Relaxed surfaces of Sr2Si2N6PK (P21/c)

Miller indices refer to the conventional cell with roughly a = 18.4 Å, b = 7.3 Å, c = 5.4 Å, beta = 113.8°. A slab's termination, or an adsorbate's site, needn't be the most stable one. Unless it was free, the lattice is the bulk crystal's, which may come from another functional.

A (100) slab (4 K, 24 N, 4 P, 8 Si and 8 Sr atoms), relaxed in PBEsol:
48
Lattice="5.3894 0 0 0 7.3964 0 0 0 30.6072" pbc="T T F"
K 4.979 0.492 7.915
K 2.284 3.206 7.915
N 2.366 0.511 8.8
N 5.061 3.187 8.8
N 3.467 5.351 8.958
N 0.772 5.744 8.958
P 4.941 4.729 9.386
P 2.246 6.366 9.386
Si 2.42 1.054 10.471
Si 5.115 2.644 10.471
N 5.014 4.367 11.045
N 2.319 6.728 11.045
N 3.84 1.727 11.124
N 1.145 1.971 11.124
Sr 2.448 4.188 11.676
Sr 5.143 6.907 11.676
Sr 2.528 0.619 13.485
Sr 5.223 3.079 13.485
N 0.041 0.614 14.139
N 2.735 3.084 14.139
N 0.951 5.215 14.206
N 3.645 5.88 14.206
Si 2.502 4.739 14.742
Si 5.197 6.356 14.742
Si 0.193 1.041 15.865
Si 2.887 2.657 15.865
N 1.744 1.516 16.402
N 4.439 2.182 16.402
N 2.654 4.313 16.469
N 5.349 6.782 16.469
Sr 0.167 4.317 17.122
Sr 2.861 6.778 17.122
Sr 0.246 0.49 18.931
Sr 2.941 3.209 18.931
N 4.245 5.426 19.484
N 1.55 5.669 19.484
N 3.071 0.668 19.562
N 0.376 3.03 19.562
Si 0.275 4.752 20.136
Si 2.969 6.342 20.136
P 3.143 1.03 21.221
P 0.449 2.668 21.221
N 4.617 1.653 21.649
N 1.923 2.046 21.649
N 0.329 4.209 21.807
N 3.024 6.885 21.807
K 3.105 4.191 22.692
K 0.41 6.904 22.692

A (110) slab (8 K, 48 N, 8 P, 16 Si and 16 Sr atoms), relaxed in PBEsol with the first 45 atoms held:
96
Lattice="5.3894 0 0 1.9154 18.2567 0 0 0 29.5406" pbc="T T F"
Sr 2.152 15.12 12.335
N 3.672 17.878 12.252
P 4.93 7.306 12.387
Sr 5.223 2.904 12.516
N 4.891 12.118 12.635
N 5.024 5.65 12.711
N 3.406 7.921 12.693
N 2.737 2.32 12.786
Sr 2.458 5.012 12.769
N 4.975 14.648 12.769
K 2.273 11.116 12.892
N 6.367 18.156 12.877
Si 2.894 0.566 13.092
N 6.101 8.143 13.194
P 5.07 13.296 13.778
P 2.235 7.957 13.856
N 6.593 13.11 14.439
Si 2.495 2.43 14.542
K 5.032 10.137 14.742
N 2.653 0.677 14.848
N 0.938 3.098 14.756
N 2.33 6.605 14.865
N 3.899 13.332 14.94
N 2.28 15.603 14.923
Sr 4.846 16.241 14.865
N 2.414 9.135 14.998
Sr 0.166 0.092 15.118
P 2.375 13.947 15.247
Sr 5.153 6.133 15.299
N 3.633 3.375 15.382
Si 5.19 3.085 16.02
Si 2.44 7.848 16.196
Si 2.17 15.754 16.738
K 2.337 11.111 16.939
N 2.196 14.002 16.887
Sr 2.528 4.905 17.031
N 5.348 1.681 17.114
N 3.844 7.539 17.099
N 6.156 16.631 17.115
N 5.431 4.312 17.282
N 1.149 7.619 17.281
N 3.461 16.711 17.297
Sr 2.861 1.088 17.365
N 5.109 10.247 17.509
K 4.968 13.139 17.457
N 5.156 15.636 7.741
N 4.226 10.703 7.807
Sr 5.182 13.141 7.834
Si 5.006 17.289 7.888
N 4.315 0.17 8.075
N 2.408 12.84 8.149
Sr 2.356 15.456 8.223
Sr 5.204 2.895 8.363
N 2.323 3.202 8.48
P 2.987 11.314 8.47
N 3.575 17.825 8.553
Si 2.05 18.147 9.236
Si 2.615 4.366 9.598
N 2.386 11.072 9.977
Si 2.131 12.844 9.966
Sr 2.732 1.384 10.084
K 2.41 7.89 10.09
N 4.21 4.47 10.159
N 6.01 13.498 10.264
N 5.512 1.202 10.426
N 1.813 16.832 10.415
N 1.511 5.196 10.527
K 5.114 10.092 10.505
N 3.356 13.788 10.648
Sr 4.744 16.197 10.652
Si 5.283 5.607 10.831
N 5.077 7.325 10.756
Si 4.802 13.371 11.442
Si 2.107 18.124 11.616
Si 5.145 8.472 17.651
Si 4.862 16.464 18.172
Si 5.555 2.93 18.382
N 1.734 2.647 19.043
P 4.944 10.186 19.183
Sr 5.27 5.723 19.374
Sr 2.505 7.963 19.402
N 4.996 17.798 19.426
N 5.111 8.553 19.45
N 3.292 10.503 19.506
N 5.1 15.264 19.495
Sr 0.45 0.223 19.648
N 2.642 5.364 19.637
N 4.457 3.082 19.676
Si 2.893 3.7 19.66
K 2.472 14.592 19.786
N 6.038 11.135 19.962
P 2.217 11.4 20.345
P 5.611 16.58 20.338
N 6.833 16.718 21.258
N 2.56 12.498 21.354
K 5.211 13.137 21.779

A (32-2) slab (20 K, 120 N, 20 P, 40 Si and 40 Sr atoms), relaxed in PBEsol with the first 86 atoms held:
240
Lattice="9.1516 0 0 -0.9179 33.4065 0 0 0 25.7939" pbc="T T F"
N 1.919 1.344 11.002
Sr 6.215 3.816 11.048
N 6.069 10.371 11.019
N 1.7 12.63 10.981
Sr 6.118 15.065 11.019
N 1.162 23.385 10.982
K 1.714 7.708 11.107
K 5.793 26.056 11.096
N 8.301 1.265 11.212
P 2.059 10.992 11.187
Sr 1.346 18.698 11.152
N 7.654 23.216 11.157
N 5.528 32.418 11.157
Si 1.443 33.03 11.193
Si 6.517 12.045 11.315
N 5.846 21.135 11.25
Si 1.641 21.736 11.362
Si 6.701 0.751 11.473
P 6.093 22.79 11.485
Si 3.208 16.363 12.145
P 2.899 27.731 12.133
Si 3.392 5.069 12.302
Si 7.35 28.784 12.256
P 7.851 6.122 12.431
N 1.608 15.849 12.406
Si 7.549 17.49 12.425
N 3.146 29.386 12.367
K 8.195 9.406 12.511
N 3.464 18.103 12.46
K 3.198 24.464 12.521
N 1.338 27.304 12.461
Sr 7.646 31.823 12.466
Sr 3.792 2.049 12.598
N 8.209 4.484 12.637
N 3.841 6.743 12.598
Sr 3.695 13.298 12.569
N 7.99 15.769 12.616
N 7.829 27.135 12.636
Sr 7.992 20.581 12.677
N 1.906 4.44 12.84
N 2.24 10.613 12.783
N 6.256 12.752 12.837
N 1.703 32.567 12.808
N 6.161 1.332 12.985
N 1.608 21.148 12.957
N 5.624 23.286 13.011
N 5.958 29.459 12.954
Sr -0.128 13.318 13.117
N 0.034 6.764 13.158
N -0.126 18.13 13.178
Sr 4.169 20.602 13.225
N 4.023 27.156 13.196
N -0.346 29.416 13.157
Sr 4.072 31.85 13.196
Sr 0.218 2.077 13.328
N 6.526 6.595 13.333
K 4.665 9.435 13.273
N 4.4 15.796 13.334
K -0.332 24.493 13.283
N 4.718 4.513 13.427
Si 0.315 16.409 13.369
N 6.255 18.051 13.388
P 0.013 27.777 13.363
Si 0.513 5.115 13.538
Si 4.471 28.831 13.492
Si 4.656 17.537 13.649
P 4.965 6.168 13.661
P 1.771 11.11 14.309
Si 1.162 33.148 14.321
Si 6.222 12.163 14.432
N 2.018 12.765 14.544
Si 1.347 21.854 14.479
Si 6.421 0.869 14.601
N 2.336 1.482 14.637
N 0.21 10.683 14.637
Sr 6.518 15.202 14.642
P 5.805 22.907 14.607
N -0.437 32.634 14.582
K 2.07 7.843 14.698
K 6.149 26.191 14.687
Sr 1.649 30.083 14.746
N 6.701 10.514 14.812
Sr 1.746 18.834 14.774
N 6.163 21.269 14.813
N 1.795 23.528 14.775
N 5.944 32.555 14.792
Sr 2.948 31.529 7.856
K 2.957 9.242 7.963
N 4.74 15.404 7.99
Si 6.107 16.323 8.118
K 6.368 23.939 8.148
N 4.218 26.958 8.147
P 1.706 5.849 8.194
N 6.436 17.971 8.231
Sr 2.734 20.314 8.172
N -0.319 29.355 8.183
N 5.002 4.187 8.315
Si 6.385 5.06 8.265
N 6.964 6.646 8.328
Sr 7.023 12.979 8.272
P 5.602 27.696 8.276
Si 1.067 28.495 8.269
N 5.887 29.268 8.283
N 4.932 32.72 8.311
Sr 7.179 1.778 8.35
N 2.136 4.225 8.447
N 5.169 10.864 8.369
N 0.317 12.368 8.371
Si 1.525 17.19 8.378
N 0.188 0.812 8.538
N 1.919 15.556 8.467
N 4.911 21.188 8.479
N 1.544 26.893 8.519
Sr 2.881 13.064 8.628
K 7.678 9.406 8.7
N 3.035 17.914 8.701
N 0.173 18.068 8.721
N -0.449 22.865 8.67
K 2.312 24.117 8.685
N 6.96 27 8.741
Sr 7.386 31.88 8.652
N 3.118 6.555 8.795
Sr 7.353 20.513 8.812
N 2.568 29.191 8.78
Sr 3.202 1.917 8.9
N 7.493 15.665 8.913
Si 3.518 16.166 8.949
Si 7.484 28.725 9.03
N 7.722 4.348 9.114
Si 3.626 4.915 9.117
P 2.97 27.544 9.074
Si 7.804 17.426 9.211
N 0.498 6.298 9.304
P 8.086 6.013 9.41
P 4.916 11.037 9.94
Si 4.384 33.072 9.893
Si 0.253 11.927 9.988
Si 4.571 21.727 10.039
N 2.753 32.467 10.143
Si 0.432 0.642 10.2
P -0.197 22.681 10.23
N 5.497 1.376 10.317
K 5.143 7.788 10.308
N 5.155 12.681 10.334
Sr 0.401 14.865 10.306
N 3.399 10.495 10.384
Sr 4.971 18.674 10.383
K -0.083 25.822 10.408
Sr 0.79 3.755 10.487
N 0.728 10.304 10.499
N 4.971 23.408 10.453
Sr 4.862 30.032 10.531
N 3.842 15.937 10.604
N 0.17 21.055 10.581
N 3.042 21.081 10.582
N 3.376 27.283 10.606
N 7.46 29.286 10.615
N -0.052 32.341 10.565
N 8.011 12.654 10.735
N 3.73 4.398 10.761
N 7.429 17.962 10.79
N 7.507 6.477 10.881
Sr 1.021 30.082 11.001
Sr 6.843 3.817 14.793
N 0.356 27.422 14.913
N 0.435 15.937 15.004
N 4.134 29.501 15.033
N -0.148 21.245 15.059
N 7.916 1.558 15.229
N 0.404 4.613 15.179
N 4.488 6.616 15.188
N 4.822 12.818 15.212
N 7.693 12.844 15.213
N 4.022 17.962 15.19
Sr 3.002 3.868 15.263
N 2.893 10.491 15.341
N 7.135 23.595 15.295
Sr 7.074 30.145 15.307
K 7.947 8.078 15.386
Sr 2.893 15.225 15.411
N 4.465 23.405 15.41
Sr 7.462 19.034 15.488
N 2.709 21.218 15.46
K 2.721 26.112 15.486
N 2.367 32.523 15.477
P 8.061 11.218 15.564
Si 7.431 33.257 15.594
N 5.111 1.433 15.651
Si 3.293 12.172 15.755
Si 7.611 21.972 15.806
Si 3.48 0.827 15.901
P 2.948 22.863 15.854
P -0.222 27.886 16.384
N 7.366 27.601 16.49
Si 0.06 16.473 16.583
P 4.894 6.355 16.719
Si 4.238 28.985 16.677
N 0.142 29.551 16.68
Si 0.38 5.174 16.764
Si 4.345 17.733 16.845
N 0.371 18.235 16.881
Sr 4.662 31.982 16.894
N 5.296 4.708 17.013
Sr 0.51 13.386 16.982
N 4.745 27.344 16.999
Sr 0.477 2.019 17.142
N 0.904 6.899 17.053
K 5.551 9.782 17.109
N 8.313 11.035 17.124
N 7.691 15.832 17.073
N 4.829 15.986 17.093
K 0.186 24.494 17.094
Sr 4.982 20.836 17.166
N 6.32 7.007 17.275
N 2.953 12.712 17.314
N 5.944 18.343 17.327
N 5.727 29.675 17.347
N 7.675 33.087 17.256
Si 6.339 16.709 17.416
N 7.547 21.532 17.422
N 2.695 23.036 17.425
Sr 0.685 32.121 17.444
N 2.932 1.179 17.483
N 1.977 4.631 17.511
Si 6.796 5.405 17.525
P 2.261 6.203 17.518
Sr 0.841 20.921 17.522
N 0.9 27.253 17.466
Si 1.479 28.839 17.529
N 2.861 29.712 17.479
N 8.182 4.544 17.611
N 3.645 6.942 17.646
K 1.496 9.96 17.646
Sr 5.13 13.585 17.621
N 1.428 15.928 17.563
P 6.157 28.05 17.6
Si 1.756 17.576 17.676
N 3.123 18.495 17.804
K 4.907 24.658 17.831
Sr 4.915 2.37 17.938

A (11-1) slab (12 K, 72 N, 12 P, 24 Si and 24 Sr atoms), relaxed in PBEsol with the first 55 atoms held:
144
Lattice="9.1516 0 0 1.128 16.763 0 0 0 28.7637" pbc="T T F"
P 5.232 10.675 12.045
N 4.874 12.327 12.054
N 6.923 15.497 12.117
Sr 6.965 1.625 12.284
Si 9.691 11.703 12.309
Si 6.566 4.658 12.382
Sr 9.292 14.736 12.408
N 0.183 0.864 12.575
N 2.232 4.034 12.638
P 1.873 5.685 12.646
N 5.08 3.964 12.834
N 7.015 6.279 12.893
Sr 3.392 1.558 13.011
K 2.218 8.931 13.152
N 7.892 3.961 13.425
N 3.208 6.227 13.451
Si 3.687 4.543 13.613
N 0.548 6.037 13.602
N 5.414 10.093 13.579
Sr 6.868 12.782 13.715
Si 6.382 15.876 13.692
P 8.139 5.572 13.873
K 7.839 8.861 13.911
N 9.43 12.206 13.91
N 4.782 15.333 13.884
Si 0.443 0.195 14.116
N 2.012 15.227 14.083
N 5.51 0.798 14.231
Sr 3.046 12.732 14.262
Sr 0.886 3.227 14.767
N 7.574 15.161 14.798
N 1.919 0.732 14.946
Si 3.488 15.763 14.913
N 8.301 0.626 15.145
N 3.653 3.753 15.119
K 5.244 7.098 15.118
P 4.944 10.387 15.156
Si 6.701 0.082 15.337
Sr 6.215 3.176 15.314
N 7.67 5.866 15.45
N 3.384 9.922 15.426
Si 9.396 11.415 15.415
N 0.724 9.731 15.578
N 5.192 11.997 15.604
K 1.714 7.027 15.876
Sr 9.691 14.401 16.018
N 6.069 9.679 16.136
N 8.004 11.994 16.195
P 2.059 10.273 16.382
N 1.7 11.924 16.391
N 3.749 15.095 16.454
Sr 3.792 1.223 16.621
Si 6.517 11.301 16.647
Si 3.392 4.255 16.719
Sr 6.118 14.333 16.745
N 1.303 16.042 7.815
Sr 1.217 1.606 7.985
N 3.549 0.977 8.116
N 8.058 4.356 8.125
Sr 3.469 14.935 8.165
Sr 6.059 1.415 8.286
Si 9.449 5.153 8.424
N 5.154 4.362 8.552
N 0.804 6.749 8.689
K 6.009 9.531 8.717
P 4.842 5.906 8.83
N 1.665 4.417 9.211
Si 6.811 4.82 9.198
N 3.483 6.587 9.231
N 6.231 6.591 9.183
N 8.258 10.997 9.207
Si 9.606 16.252 9.278
K 1.609 9.463 9.397
N 3.499 12.707 9.452
Sr 9.997 13.084 9.458
N 7.992 15.677 9.484
P 1.975 6.039 9.627
Si 3.609 0.478 9.727
N 8.663 1.185 9.902
N 5.167 15.526 9.891
Sr 6.254 13.142 9.96
Sr 3.867 3.348 10.442
N 1.597 15.537 10.503
Si 6.7 16.105 10.547
N 5.108 1.08 10.56
N 2.302 1.076 10.729
N 6.975 4.228 10.767
K 8.304 7.597 10.838
P 8.075 10.91 10.789
Si 3.446 11.856 10.936
Si 0.708 0.455 10.981
Sr 9.361 3.368 11.108
N 1.665 6.367 11.174
N 3.914 10.151 11.182
N 6.587 10.28 11.22
N 8.314 12.483 11.449
K 4.859 7.569 11.623
N 9.263 10.125 11.701
Sr 3.674 14.707 11.7
N 2.036 12.38 11.814
N 6.052 0.172 16.965
N 8.243 3.617 16.995
P 7.883 5.265 16.974
N 1.907 3.539 17.198
Sr 0.331 1.376 17.356
N 3.847 5.8 17.371
K 8.133 8.378 17.42
N 4.764 3.427 17.578
N 9.23 5.865 17.705
N 2.374 9.617 17.835
N 6.555 5.59 17.88
Sr 3.677 12.43 18.004
Si 0.546 4.21 18.057
Si 3.26 15.435 18.057
K 4.732 8.31 18.231
P 5.039 4.973 18.263
N 6.181 11.763 18.278
N 1.72 14.765 18.406
N 2.433 0.357 18.61
Sr 9.098 12.272 18.608
Si 7.535 16.606 18.597
N 8.016 14.795 18.78
Si 9.54 15.538 19.011
N 8.004 0.399 19.099
N 4.608 14.761 19.053
Sr 7.107 3.037 19.326
Si 4.915 16.409 19.338
N 9.406 9.552 19.431
P 1.822 9.909 19.35
Sr 2.931 3.028 19.625
N 0.481 3.593 19.615
N 5.206 0.372 19.731
K 2.186 6.561 19.658
N 4.861 4.864 19.848
N 6.776 9.262 19.847
Si 6.244 10.919 19.783
N 2.14 11.523 19.775
K 6.919 6.571 20.448
N 2.932 9.189 20.378
P 8.182 9.878 20.528
Sr 6.384 13.703 20.47
Si 3.457 10.792 20.606
N 7.751 11.508 20.569
N 4.903 11.552 20.681

A (21-1) slab (12 K, 72 N, 12 P, 24 Si and 24 Sr atoms), relaxed in PBEsol with the first 53 atoms held:
144
Lattice="9.1516 0 0 -2.0459 16.9259 0 0 0 28.2184" pbc="T T F"
P 2.059 11.52 11.848
Si 6.517 12.581 11.839
Si 5.254 0.044 12.107
Sr 0.886 4.295 12.092
N 7.67 7.021 12.075
Si 0.443 1.198 12.239
N 5.51 1.81 12.196
K 1.714 8.253 12.19
N 3.653 4.894 12.297
N 1.608 16.493 12.432
Sr 6.215 4.386 12.633
N -1.161 16.442 12.651
N 1.919 1.929 12.904
Sr 3.695 13.985 12.922
N 8.301 1.878 13.123
Si 2.36 0.247 13.315
N 6.256 13.477 13.258
Si 6.701 1.401 13.448
K -0.956 10.118 13.365
N 4.4 16.561 13.359
N 2.24 11.35 13.479
Sr -0.128 14.076 13.463
Si 3.392 5.79 13.715
P 7.851 6.851 13.707
N 3.841 7.488 13.794
N 8.209 5.252 14.122
K 4.665 10.244 14.116
N 1.906 5.235 14.33
N 0.034 7.581 14.346
Sr 3.792 2.833 14.397
N 6.526 7.436 14.541
Sr 6.518 16.139 14.733
N 6.161 2.172 14.873
N 4.718 5.384 14.902
Si 0.513 5.995 14.935
P 4.965 7.055 14.922
P 1.771 12.038 14.929
Si 6.222 13.099 14.916
N 2.018 13.71 14.949
N 0.575 16.922 14.977
Sr 0.218 2.954 15.117
N 0.21 11.658 15.309
N 6.701 11.513 15.504
N 4.83 13.858 15.52
Sr 2.944 16.26 15.453
K 2.07 8.849 15.734
N -1.474 13.841 15.728
N 2.895 11.606 16.057
P -1.115 12.243 16.143
Si 3.343 13.304 16.135
Si 2.08 0.766 16.402
Sr 6.864 5.018 16.387
N 4.496 7.743 16.371
Sr 4.743 3.451 7.652
N 6.915 4.201 7.94
N 1.445 6.091 7.897
N 8.472 1.109 8.019
Sr 0.177 3.848 8.12
K 4.983 7.82 8.125
N 4.725 15.465 8.119
Si 6.096 16.389 8.144
Si 3.566 0.362 8.269
N 5.068 1.125 8.514
N 2.212 1.273 8.481
N 1.913 15.679 8.571
Sr 7.053 13.09 8.719
N 0.33 12.451 8.868
Sr 2.883 13.278 9.027
N -1.676 15.848 9.031
Si 3.512 16.352 8.978
Si 0.686 0.725 9.061
K 2.179 9.554 9.112
N 5.127 10.813 9.08
Si 6.607 5.061 9.348
P 1.782 6.118 9.451
N 6.975 6.788 9.553
K 7.768 9.518 9.796
N 2.186 4.524 9.937
Sr 7.028 2.117 10.022
N 5.072 4.505 9.965
N 3.177 6.859 10.034
N 0.524 6.756 10.367
Si 0.254 12.284 10.534
Sr 0.387 15.268 10.483
N 0.346 1.462 10.562
N 7.892 4.671 10.626
Si 3.682 5.271 10.605
P 8.112 6.332 10.645
P 4.913 11.347 10.574
N 5.169 13.042 10.731
N 3.838 16.31 10.65
Sr 3.325 2.279 10.771
N 3.403 10.913 11.147
N -1.126 13.111 11.208
Sr 6.08 15.471 11.203
N 0.731 10.74 11.26
N 1.699 13.1 11.404
K 5.204 8.164 11.482
N 6.096 10.886 11.703
K 7.89 8.986 16.421
N 2.332 2.516 16.493
Si 6.371 1.984 16.562
N 0.398 5.736 16.624
N 0.483 0.244 16.815
Sr 2.941 5.033 16.801
N 6.85 0.293 16.991
N 7.91 2.712 17.05
Sr 0.559 14.841 16.99
Si 8.337 1.085 17.635
N 5.082 2.583 17.55
N 2.954 14.178 17.569
Sr 6.027 15.038 17.629
N 3.252 0.312 17.656
K 5.04 10.711 17.682
N -0.882 11.975 17.745
Si 3.454 2.084 17.863
P 4.711 7.618 17.981
Si 0.375 6.477 18.159
N 5.103 5.997 18.428
N 0.72 8.165 18.411
N 6.198 8.277 18.501
K 1.749 10.841 18.524
N 3.452 8.284 18.703
Sr 0.23 3.492 18.942
N 8.042 5.852 18.889
Si 6.632 6.677 18.86
N 1.843 5.961 19.052
P -1.2 12.716 19.143
N -0.873 14.384 19.13
Sr 5.868 0.459 19.242
Si 3.121 14.011 19.238
N 8.442 1.07 19.328
N 2.737 2.628 19.338
P 2.049 7.669 19.376
Sr 1.574 0.265 19.566
N 3.695 12.331 19.677
N 6.442 12.309 19.663
N 4.778 14.638 19.761
P 5.078 13.066 19.889
Sr 3.698 4.631 20.049
K -1.024 9.56 20.093
Si 0.495 13.862 20.079
N -0.031 12.26 20.237
N 1.872 14.733 20.165

A (21-1) slab (12 K, 72 N, 12 P, 24 Si and 24 Sr atoms), relaxed in PBEsol with the first 55 atoms held:
144
Lattice="9.1516 0 0 -2.0459 16.9259 0 0 0 28.5445" pbc="T T F"
Si 2.36 0.247 12.026
N 6.256 13.477 11.968
K -0.956 10.118 12.075
N 4.4 16.561 12.07
Si 6.701 1.401 12.159
N 2.24 11.35 12.19
Sr -0.128 14.076 12.174
Si 3.392 5.79 12.426
P 7.851 6.851 12.418
N 3.841 7.488 12.504
N 8.209 5.252 12.833
K 4.665 10.244 12.827
N 1.906 5.235 13.041
Sr 3.792 2.833 13.108
N 0.034 7.581 13.057
N 6.526 7.436 13.252
Sr 6.518 16.139 13.444
N 6.161 2.172 13.584
N 4.718 5.384 13.612
Si 0.513 5.995 13.645
P 4.965 7.055 13.632
P 1.771 12.038 13.639
Si 6.222 13.099 13.626
N 2.018 13.71 13.659
N 0.575 16.922 13.688
Sr 0.218 2.954 13.828
N 0.21 11.658 14.02
N 6.701 11.513 14.215
N 4.83 13.858 14.231
Sr 2.944 16.26 14.164
K 2.07 8.849 14.445
N -1.474 13.841 14.439
N 2.895 11.606 14.768
Si 3.343 13.304 14.846
P -1.115 12.243 14.854
Si 2.08 0.766 15.113
Sr 6.864 5.018 15.098
N 4.496 7.743 15.082
Si 6.421 1.921 15.246
N 2.336 2.533 15.202
K 7.692 8.976 15.196
N 0.48 5.616 15.304
N 0.48 0.29 15.438
Sr 3.041 5.109 15.639
N 6.862 0.239 15.657
N 7.897 2.652 15.91
Sr 0.521 14.707 15.928
N 5.127 2.6 16.129
Si 8.338 0.97 16.322
N 3.082 14.2 16.264
N 3.272 0.358 16.365
K 5.021 10.84 16.371
Si 3.528 2.124 16.454
N -0.934 12.073 16.486
Sr 5.849 14.798 16.469
K 2.868 9.452 7.574
N 4.925 10.905 7.711
K 7.26 9.822 8.039
N 6.769 6.881 8.312
N 4.874 4.411 8.372
Sr 3.197 14.291 8.401
Si 6.257 5.272 8.465
P 1.659 6.072 8.659
N 1.971 4.51 8.797
N 3.048 6.826 8.828
N 0.304 6.84 8.873
Sr 7.173 1.864 8.964
N 0.315 1.122 9.24
P 4.806 11.393 9.189
N 3.951 16.402 9.235
Sr 2.901 1.666 9.34
Si 3.629 5.129 9.302
N 7.626 4.752 9.404
P 7.943 6.432 9.398
N 4.961 13.112 9.532
Si 0.16 12.408 9.708
Sr 6.478 15.568 9.681
N -1.246 13.236 9.819
N 3.354 10.797 9.877
N 0.632 10.802 9.985
N 1.693 13.102 10.125
K 5.129 8.286 10.165
N 6.052 10.943 10.289
Si 6.377 12.62 10.481
P 2.095 11.471 10.557
Si 5.302 0.071 10.702
N 7.64 7.122 10.819
Si 0.411 1.111 10.929
N 5.539 1.851 10.897
Sr 0.69 4.08 10.913
K 1.695 8.369 10.944
N 3.79 4.956 10.97
N 1.615 16.586 11.052
Sr 6.186 4.259 11.543
N -1.203 16.423 11.535
N 1.891 1.922 11.597
Sr 3.776 14.062 11.711
N 8.283 1.95 11.763
Si 0.243 6.525 16.738
P 4.717 7.584 16.708
N 0.675 8.194 16.941
N 5.08 6 17.149
K 1.49 10.811 17.177
Sr 0.656 3.676 17.31
N 6.05 8.37 17.268
N 7.893 5.979 17.365
N 3.378 8.144 17.462
Sr 5.446 -0.002 17.763
N 1.618 5.97 17.758
N 2.862 2.709 17.931
P -1.243 12.757 17.919
N -1.163 14.418 17.945
N 8.396 0.619 18.007
Si 6.528 6.857 18.042
P 1.877 7.647 18.025
Si 2.971 13.86 17.952
Sr 6.337 3.935 18.089
N 6.328 12.221 18.342
N 3.564 12.184 18.373
Sr 1.81 0.15 18.452
P 4.957 12.902 18.659
N 4.623 14.483 18.704
N 1.693 14.64 18.712
N -0.163 12.331 19.029
K -0.855 9.481 19.061
Si 0.126 14.049 19.283
Si 8.066 1.478 19.457
N 8.411 3.232 19.477
Sr 3.912 5.95 19.545
Si 3.207 2.779 19.599
N 1.708 7.975 19.576
K 4.029 9.466 19.622
N 6.452 6.645 19.702
Sr -0.234 6.026 19.837
N 4.81 3.433 19.983
N 6.552 0.909 20.064
N 3.689 1.073 20.095
Sr 6.63 15.583 20.221
Si 5.201 1.831 20.297
Si 0.625 2.707 20.388
N 0.277 1.061 20.516
N 1.987 3.626 20.47
N -0.284 14.95 20.629
Sr 1.79 15.777 21.061

A (11-1) slab (12 K, 72 N, 12 P, 24 Si and 24 Sr atoms), relaxed in PBEsol:
144
Lattice="9.1516 0 0 1.128 16.763 0 0 0 28.4985" pbc="T T F"
N 4.822 4.388 7.586
Sr 2.289 1.039 7.709
N 0.093 0.183 7.759
Sr 9.407 14.628 8.004
Si 6.228 5.029 8.1
N 1.921 4.152 8.286
K 2.925 9.2 8.33
N 6.745 6.617 8.473
P 1.569 5.688 8.599
Si 3.63 4.69 8.747
N 2.95 6.43 8.818
N 4.423 15.371 8.936
N 7.535 4.275 8.965
N 9.391 6.339 9.122
N 5.011 10.748 9.052
K 7.492 9.165 9.226
N 9.278 12.373 9.257
Sr 6.678 12.645 9.331
Si 0.137 0.1 9.433
P 7.842 5.854 9.45
Si 5.893 16.001 9.379
N 5.145 0.821 9.778
Sr 2.868 12.761 9.807
N 1.737 15.142 9.854
N 7.303 15.17 9.922
Sr 0.468 3.07 10.038
N 1.672 0.792 10.113
Si 3.275 15.839 10.227
N 4.008 4.179 10.308
N 8.055 0.724 10.488
K 5 7.274 10.537
P 4.734 10.63 10.618
Si 6.504 0.073 10.681
Sr 6.182 3.031 10.662
Si 9.217 11.554 10.754
N 3.166 10.1 10.871
N 7.491 6.158 11.002
N 9.661 9.869 11.079
K 1.638 7.32 11.382
N 4.97 12.189 11.356
N 5.861 9.818 11.57
N 7.797 12.085 11.631
Sr 9.36 14.354 11.556
Sr 3.621 1.275 11.829
P 1.868 10.423 11.826
N 3.915 15.491 11.762
Si 3.487 4.402 11.909
N 1.503 12.068 11.861
N 1.947 3.677 12.21
N 8.216 3.73 12.209
Si 6.335 11.374 12.21
N 5.951 0.163 12.299
Sr 6.022 14.345 12.331
P 7.826 5.368 12.406
Sr 0.198 1.09 12.678
N 3.875 5.955 12.659
K 7.974 8.548 12.835
N 4.76 3.596 12.963
Si 0.589 4.192 13.123
N 9.219 5.87 13.122
N 2.204 9.857 13.344
N 1.603 15.17 13.441
Si 3.249 15.572 13.351
N 6.58 5.603 13.468
P 4.994 5.162 13.574
Sr 3.575 12.323 13.597
K 4.599 8.531 13.662
N 6.193 11.779 13.873
N 8.04 14.759 13.934
Si 7.49 16.488 13.894
N 2.404 0.45 14.046
Sr 8.902 12.16 14.016
Sr 6.985 2.994 14.482
N 4.331 14.704 14.453
N 7.847 0.395 14.564
N 0.543 3.375 14.625
Si 9.525 15.429 14.604
K 2.136 6.623 14.837
Sr 3.16 2.831 14.901
P 1.742 9.992 14.925
N 9.307 9.551 15.03
Si 4.614 16.345 15.148
N 6.261 16.747 15.058
N 4.531 5.297 15.154
N 6.668 9.284 15.377
Si 6.146 10.962 15.375
N 1.976 11.558 15.535
K 7.913 6.606 15.664
N 2.861 9.199 15.84
Sr 6.537 14.064 15.821
P 8.061 9.786 16.092
Sr 0.714 0.809 16.168
N 9.936 14.991 16.199
Si 0.401 3.78 16.289
N 7.671 11.424 16.29
N 4.789 11.477 16.289
N 5.233 3.086 16.638
Si 3.249 10.752 16.589
P 4.868 4.731 16.673
Sr 3.115 13.879 16.669
N 3.949 16.426 16.736
Sr 6.527 0.8 16.942
N 8.09 3.069 16.868
N 0.874 5.336 16.929
N 1.766 2.965 17.142
K 5.098 7.834 17.117
N 6.227 5.285 17.42
N 8.397 8.996 17.496
N 3.569 5.054 17.628
Si 6.67 3.6 17.744
Sr 9.706 12.123 17.836
Si 9.384 15.081 17.818
P 2.002 4.524 17.881
K 1.736 7.88 17.961
N 7.832 14.43 18.01
N 2.728 10.975 18.19
Si 4.589 16.078 18.272
N 5.064 14.362 18.385
Sr 6.268 12.084 18.461
N 4.999 0.012 18.644
N 9.713 16.747 18.576
Sr 3.868 2.393 18.692
N 1.591 14.333 18.72
P 8.046 9.3 19.049
Si 6.599 15.054 19.066
Si 1.971 15.916 19.12
Sr 9.21 2.509 19.168
N 6.61 2.781 19.241
K 8.395 5.989 19.273
N 1.725 4.406 19.446
N 6.496 8.815 19.376
N 8.352 10.879 19.534
N 3.441 16.546 19.562
N 3.786 8.724 19.68
Si 3.105 10.464 19.752
P 5.166 9.466 19.899
N 9.143 8.537 20.026
K 3.81 5.954 20.169
N 4.815 11.002 20.212
Si 9.659 10.125 20.399
Sr 6.48 0.526 20.495
N 6.643 14.971 20.74
Sr 4.447 14.115 20.79
N 1.914 10.766 20.913
